Relaxed surfaces of TiPb2O4 (P42/mbc)

Miller indices refer to the conventional cell with roughly a = 8.7 Å, c = 6.1 Å. A slab's termination, or an adsorbate's site, needn't be the most stable one. Unless it was free, the lattice is the bulk crystal's, which may come from another functional.

A (110) slab (32 O, 16 Pb and 8 Ti atoms), relaxed in r2SCAN+rVV10 with the first 16 atoms held:
56
Lattice="6.0451 0 0 0 12.2775 0 0 0 26.8372" pbc="T T F"
Pb 0 0.07 11.575
O 0 2.903 11.646
O 3.023 3.236 11.646
Pb 3.023 6.069 11.575
O 1.511 9.208 12.309
O 4.534 9.208 12.309
Pb 0 7.982 13.348
Pb 3.023 10.434 13.348
Pb 3.023 1.843 13.489
Pb 0 4.296 13.489
O 1.511 3.069 14.529
O 4.534 3.069 14.529
O 3.023 9.042 15.191
O 0 9.375 15.191
Pb 3.023 6.209 15.262
Pb 0 12.207 15.262
Pb 3.023 7.757 7.829
Pb 0 10.659 7.829
O 1.511 9.208 8.366
O 4.534 9.208 8.366
Pb 3.023 0.32 9.058
O 3.023 2.831 9.131
O 0 3.308 9.131
Pb 0 5.819 9.058
O 3.023 7.878 10.124
O 0 10.538 10.124
Ti 1.511 3.069 10.286
Ti 4.534 3.069 10.286
O 1.495 1.071 10.378
O 4.55 1.071 10.378
O 1.528 5.068 10.378
O 4.517 5.068 10.378
Ti 1.511 9.208 10.396
Ti 4.534 9.208 10.396
O 0 7.963 10.463
O 3.023 10.453 10.463
O 3.023 1.824 16.375
Ti 1.511 3.069 16.441
Ti 4.534 3.069 16.441
O 0 4.314 16.375
O 1.528 7.209 16.46
O 4.517 7.209 16.46
O 1.495 11.207 16.46
O 4.55 11.207 16.46
Ti 1.511 9.208 16.551
Ti 4.534 9.208 16.551
O 0 1.74 16.714
O 3.023 4.399 16.714
O 0 8.97 17.706
O 3.023 9.447 17.706
Pb 0 6.458 17.779
Pb 3.023 11.958 17.779
O 1.511 3.069 18.471
O 4.534 3.069 18.471
Pb 0 1.619 19.008
Pb 3.023 4.52 19.008

A (100) slab (32 O, 16 Pb and 8 Ti atoms), relaxed in r2SCAN+rVV10 with the first 36 atoms held:
56
Lattice="6.0451 0 0 0 8.6815 0 0 0 33.698" pbc="T T F"
Pb 0 7.329 11.592
Pb 3.023 1.254 11.691
O 1.511 5.726 11.723
O 4.534 5.726 11.723
O 1.511 1.385 13.293
O 4.534 1.385 13.293
Pb 3.023 5.594 13.326
Pb 0 2.988 13.425
O 3.023 7.882 13.644
O 0 7.647 13.879
Ti 1.511 0 14.679
Ti 4.534 0 14.679
O 0 1.035 15.478
O 3.023 0.799 15.713
Pb 0 5.694 15.932
Pb 3.023 3.087 16.032
O 1.511 7.296 16.064
O 4.534 7.296 16.064
O 1.511 2.955 17.634
O 4.534 2.955 17.634
Pb 3.023 7.428 17.666
Pb 0 1.353 17.766
O 3.023 5.14 17.985
O 0 5.375 18.22
Ti 1.511 4.341 19.019
Ti 4.534 4.341 19.019
O 0 3.306 19.819
O 3.023 3.541 20.054
Pb 0 7.329 20.273
Pb 3.023 1.254 20.372
O 1.511 5.726 20.405
O 4.534 5.726 20.405
O 1.511 1.385 21.975
O 4.534 1.385 21.975
Pb 3.023 5.594 22.007
Pb 0 2.988 22.106
Pb 3.023 3.83 7.534
O 1.54 3.019 8.876
O 4.505 3.019 8.876
O 3.023 5.177 9.341
Pb 0 1.621 9.407
O 0 5.296 9.618
Ti 1.513 4.438 10.318
Ti 4.532 4.438 10.318
O 0 3.178 11.113
O 3.023 3.516 11.375
O 3.023 7.857 22.323
O 0 7.519 22.585
Ti 1.513 0.097 23.38
Ti 4.532 0.097 23.38
O 0 0.955 24.08
Pb 0 5.961 24.291
O 3.023 0.836 24.357
O 1.54 7.36 24.822
O 4.505 7.36 24.822
Pb 3.023 8.17 26.164

A (111) slab (48 O, 24 Pb and 12 Ti atoms), relaxed in r2SCAN+rVV10 with the first 34 atoms held:
84
Lattice="10.5788 0 0 3.4544 9.999 0 0 0 28.2177" pbc="T T F"
O 8.686 2.42 11.657
O 11.343 2.721 11.838
Pb 4.287 5.318 11.906
Pb 6.508 2.374 12.004
O 10.031 4.971 12.072
O 2.108 5.271 12.253
Pb 2.641 1.796 12.816
O 7.78 9.517 12.865
Ti 9.823 3.23 13.032
O 7.398 6.634 13.032
Ti 6.261 8.23 13.032
O 5.124 9.826 13.032
O 4.548 7.214 13.199
Pb 13.524 9.55 13.248
O 6.959 1.19 13.811
O 8.11 3.602 13.992
Pb 11.716 6.084 14.06
O 9.809 1.628 14.226
Pb 9.658 9.145 14.158
O 10.96 4.041 14.407
Pb 7.849 5.679 14.969
O 6.246 8.015 15.019
Ti 8.096 2 15.186
O 5.671 5.403 15.186
Ti 4.534 6.999 15.186
O 3.397 8.595 15.186
Pb 4.699 3.434 15.402
O 3.014 5.712 15.353
O 8.686 9.958 15.965
O 7.888 0.259 16.146
Pb 11.412 2.856 16.213
Pb 6.508 9.911 16.312
O 6.576 2.509 16.379
O 9.233 2.81 16.56
O 2.336 5.25 7.466
Pb 6.308 3.745 7.699
Pb 10.737 5.354 7.845
O 5.015 2.06 8.083
O 10.824 9.429 8.508
O 5.017 5.241 8.803
Pb 2.974 1.708 8.886
Ti 6.232 0.698 8.964
O 7.404 2.285 9.063
Ti 3.12 5.394 9.051
Pb 5.384 7.617 9.132
O 7.998 9.671 9.058
O 10.475 3.772 9.415
Pb 9.494 1.782 9.727
O 11.672 6.053 9.738
O 2.725 3.905 10.037
O 3.618 6.9 10.192
Pb 11.376 8.271 10.422
O 6.261 0.443 10.835
O 3.505 1.118 10.926
Ti 11.519 4.425 10.944
O 9.226 7.844 10.906
Ti 7.99 9.39 10.879
O 6.464 8.122 11.034
Pb 8.188 5.928 11.095
Pb 13.185 9.302 17.123
O 4.33 7.107 17.184
Ti 6.4 0.805 17.274
O 3.835 4.112 17.292
Ti 2.805 5.839 17.338
O 12.148 7.385 17.312
O 11.658 4.787 17.383
Pb 9.997 6.959 17.796
O 7.176 8.329 18.025
O 4.615 1.325 18.18
Pb 8.425 3.448 18.491
O 9.701 9.176 18.48
O 7.444 1.458 18.803
Pb 5.411 7.612 19.086
O 10.515 2.946 19.155
O 2.797 5.559 19.159
Ti 7.675 9.835 19.167
Pb 4.366 3.522 19.331
Ti 11.687 4.532 19.254
O 5.777 9.988 19.414
O 10.55 5.8 19.71
O 2.325 3.17 20.135
Pb 10.636 9.875 20.372
Pb 1.032 1.485 20.518
O 8.458 9.979 20.752

A (221) slab (64 O, 32 Pb and 16 Ti atoms), relaxed in r2SCAN+rVV10 with the first 52 atoms held:
112
Lattice="12.2775 0 0 6.1388 13.5594 0 0 0 28.2589" pbc="T T F"
O 9.375 4.503 11.605
Pb 12.207 4.471 11.668
O 3.069 6.151 11.698
Ti 3.069 2.569 12.077
O 7.249 2.569 12.077
Ti 9.208 2.569 12.077
O 11.168 2.569 12.077
O 9.375 0.634 12.549
Pb 12.207 0.666 12.486
O 9.208 12.546 12.456
O 4.366 3.992 12.613
Pb 7.982 10.728 12.699
Pb 16.573 10.664 12.824
O 1.773 3.841 12.909
Pb 6.209 7.167 13.036
O 9.042 7.198 12.973
O 15.347 8.846 13.067
Ti 3.069 5.264 13.445
O 7.249 5.264 13.445
Ti 9.208 5.264 13.445
O 11.168 5.264 13.445
O 3.069 1.682 13.824
O 9.042 3.329 13.917
Pb 6.209 3.361 13.854
O 14.05 6.687 13.981
Pb 10.434 13.423 14.067
Pb 14.121 13.359 14.192
O 4.366 6.536 14.278
O 9.375 9.894 14.342
Pb 12.207 9.862 14.404
O 15.347 11.541 14.435
O 7.249 7.959 14.814
Ti 9.208 7.959 14.814
O 11.168 7.959 14.814
Ti 15.347 7.959 14.814
O 3.069 4.377 15.192
Pb 12.207 6.056 15.223
O 9.375 6.024 15.286
O 4.366 9.382 15.35
Pb 1.843 2.558 15.435
Pb 10.434 2.495 15.56
O 14.05 9.231 15.646
O 9.042 12.589 15.71
O 9.208 0.677 15.803
Pb 6.209 12.557 15.773
O 7.249 10.654 16.182
Ti 9.208 10.654 16.182
O 11.168 10.654 16.182
Ti 15.347 10.654 16.182
O 15.347 7.072 16.561
Pb 6.209 8.751 16.591
O 9.042 8.719 16.654
Pb 10.328 12.553 7.777
O 9.117 10.772 8.037
O 16.778 10.62 8.361
Pb 5.122 8.581 8.644
Pb 17.77 12.618 8.704
O 2.915 0.531 8.893
O 15.47 12.69 9.024
Pb 1.608 2.238 9.123
O 13.47 10.567 9.211
Ti 15.195 10.816 9.529
O 6.908 9.401 9.559
Ti 8.344 10.444 9.613
O 10.685 12.387 9.977
O 15.764 9.002 10.145
Pb 6.387 1.699 10.257
O 9.01 1.77 10.308
O 3.058 3.464 10.286
O 7.834 12.048 10.313
Pb 4.52 5.041 10.505
Ti 9.31 13.373 10.72
Ti 15.326 13.553 10.705
O 17.314 13.281 10.776
O 13.36 13.36 10.867
Pb 12.441 11.382 11.028
O 9.33 9.646 11.06
O 1.723 1.387 11.216
Pb 10.115 7.628 11.167
O 15.124 11.458 11.299
Pb 14.222 8.037 11.395
O 4.314 1.227 11.491
O 14.102 11.996 16.768
Pb 4.194 5.185 16.864
O 3.292 1.765 16.96
O 16.693 11.836 17.043
Pb 8.301 5.595 17.092
Pb 5.975 1.841 17.231
O 9.087 3.577 17.199
O 11.195 13.422 17.392
Ti 15.245 13.409 17.539
O 7.242 13.501 17.483
Ti 9.229 13.229 17.554
Pb 13.896 8.181 17.753
O 10.582 1.174 17.946
O 15.358 9.759 17.973
O 9.406 11.452 17.95
Pb 12.029 11.523 18.002
O 2.652 4.221 18.114
O 7.732 0.835 18.282
Ti 10.072 2.779 18.646
Ti 3.221 2.406 18.73
O 11.509 3.822 18.7
O 4.947 2.655 19.048
Pb 16.808 10.985 19.136
O 2.946 0.532 19.235
O 15.502 12.691 19.366
Pb 0.647 0.605 19.555
Pb 13.294 4.642 19.615
O 1.638 2.603 19.898
O 9.3 2.451 20.222
Pb 8.088 0.669 20.481

A (110) slab (48 O, 24 Pb and 12 Ti atoms), relaxed in r2SCAN+rVV10 with the first 32 atoms held:
84
Lattice="6.0451 0 0 0 12.2775 0 0 0 32.976" pbc="T T F"
Pb 0 7.982 13.348
Pb 3.023 10.434 13.348
Pb 3.023 1.843 13.489
Pb 0 4.296 13.489
O 1.511 3.069 14.529
O 4.534 3.069 14.529
O 3.023 9.042 15.191
O 0 9.375 15.191
Pb 3.023 6.209 15.262
Pb 0 12.207 15.262
O 3.023 1.773 16.322
O 0 4.366 16.322
Ti 1.511 3.069 16.488
Ti 4.534 3.069 16.488
O 1.511 7.249 16.488
O 4.534 7.249 16.488
Ti 1.511 9.208 16.488
Ti 4.534 9.208 16.488
O 1.511 11.168 16.488
O 4.534 11.168 16.488
O 0 1.773 16.654
O 3.023 4.366 16.654
Pb 0 6.209 17.714
Pb 3.023 12.207 17.714
O 0 9.042 17.785
O 3.023 9.375 17.785
O 1.511 3.069 18.447
O 4.534 3.069 18.447
Pb 0 1.843 19.487
Pb 3.023 4.296 19.487
Pb 3.023 7.982 19.628
Pb 0 10.434 19.628
Pb 3.023 7.735 7.903
Pb 0 10.681 7.903
O 1.511 9.208 8.403
O 4.534 9.208 8.403
Pb 3.023 0.231 9.136
Pb 0 5.907 9.136
O 3.023 2.879 9.207
O 0 3.26 9.207
O 3.023 7.875 10.187
O 0 10.541 10.187
Ti 1.511 3.069 10.326
Ti 4.534 3.069 10.326
O 1.529 1.086 10.426
O 4.516 1.086 10.426
O 1.494 5.052 10.426
O 4.551 5.052 10.426
Ti 1.511 9.208 10.419
Ti 4.534 9.208 10.419
O 0 7.944 10.495
O 3.023 10.473 10.495
Pb 0 0.261 11.695
Pb 3.023 5.877 11.695
O 0 2.824 11.758
O 3.023 3.315 11.758
O 1.511 9.208 12.318
O 4.534 9.208 12.318
O 1.511 9.208 20.658
O 4.534 9.208 20.658
O 3.023 2.824 21.218
O 0 3.315 21.218
Pb 3.023 0.261 21.281
Pb 0 5.877 21.281
O 3.023 7.944 22.481
O 0 10.473 22.481
O 1.494 1.086 22.55
O 4.551 1.086 22.55
Ti 1.511 3.069 22.65
Ti 4.534 3.069 22.65
O 1.529 5.052 22.55
O 4.516 5.052 22.55
Ti 1.511 9.208 22.557
Ti 4.534 9.208 22.557
O 0 7.875 22.789
O 3.023 10.541 22.789
Pb 0 0.231 23.84
O 0 2.879 23.769
O 3.023 3.26 23.769
Pb 3.023 5.907 23.84
O 1.511 9.208 24.573
O 4.534 9.208 24.573
Pb 0 7.735 25.073
Pb 3.023 10.681 25.073
